Relaxed structures from a DFT study of the reaction TiI4* → TiI3* + I* on Si-terminated C54-TiSi2(111) precovered with 10.3 Cl per nm²

They can include metastable forms and reference structures, such as a clean host or a free molecule. Learned potentials proposed many of the starting structures, and made any amorphous part.

A slab (Cl14Si48Ti24), relaxed in rev-vdW-DF2 with the first 30 atoms held:
86
Lattice="11.8869 0 0 -3.2621 11.4608 0 0 0 27.5" pbc="T T F"
Si 0.07 2.651 6
Si 6.014 2.651 6
Si 2.945 6.471 6
Si 8.889 6.471 6
Si -0.123 10.292 6
Si 5.82 10.292 6
Si 3.042 1.896 6.934
Si 8.986 1.896 6.934
Si -0.026 5.716 6.934
Si 5.917 5.716 6.934
Si 2.849 9.536 6.934
Si 8.792 9.536 6.934
Ti 5.072 0.384 7.256
Ti 11.016 0.384 7.256
Ti 2.004 4.204 7.256
Ti 7.947 4.204 7.256
Ti -1.065 8.024 7.256
Ti 4.879 8.024 7.256
Ti -0.968 3.448 8.19
Ti 4.975 3.448 8.19
Ti 1.907 7.269 8.19
Ti 7.85 7.269 8.19
Ti -1.162 11.089 8.19
Ti 4.782 11.089 8.19
Si 1.062 1.936 8.512
Si 7.005 1.936 8.512
Si 3.937 5.757 8.512
Si 9.88 5.757 8.512
Si 0.868 9.577 8.512
Si 6.812 9.577 8.512
Si 3.928 1.236 9.428
Si 9.941 1.196 9.428
Si 0.962 5.016 9.421
Si 6.899 5.022 9.447
Si -2.141 8.832 9.408
Si 3.786 8.829 9.425
Si -0.172 7.243 9.631
Si 2.633 11.165 9.642
Si 8.885 3.445 9.726
Si 2.922 3.505 9.688
Si 5.764 7.282 9.721
Si 8.636 11.082 9.684
Si -0.003 2.656 10.521
Si -0.298 10.297 10.546
Si 6.03 2.761 10.679
Si 8.88 6.46 10.717
Si 5.811 10.332 10.7
Si 2.923 6.586 10.842
Ti 7.729 8.726 10.949
Ti -1.019 4.924 10.991
Ti 4.84 4.982 11.037
Ti 1.718 8.824 11
Ti 7.967 1.154 11.062
Ti 1.999 1.122 11.152
Ti -1.175 8.004 11.817
Si 3.634 10.304 11.772
Ti 10.934 0.364 11.945
Ti 1.909 4.202 11.923
Si 6.809 6.344 11.933
Ti 4.81 0.286 12.021
Si 3.986 2.716 11.972
Ti 7.972 4.189 11.997
Si 0.811 6.525 12.031
Ti 4.886 8.105 12.041
Si -2.304 10.188 12.117
Si 9.919 2.719 12.206
Si 0.319 2.51 12.869
Si 6.71 1.644 13.105
Si 0.359 9.491 13.149
Cl 7.049 8.078 13.313
Si 4.277 5.093 13.415
Cl 2.817 0.348 13.496
Si 8.934 0.527 13.462
Cl 1.418 5.627 13.975
Cl 4.763 9.937 14.028
Cl -1.811 7.324 14.108
Cl 8.521 10.78 14.085
Si 9.025 5.379 14.178
Cl 6.929 3.396 14.255
Cl 4.21 7.031 14.366
Cl 5.678 0.462 14.569
Cl 3.92 3.919 15.126
Cl 0.856 9.145 15.151
Cl 10.443 4.328 15.333
Cl 9.142 1.119 15.45
Cl 7.709 5.96 15.752
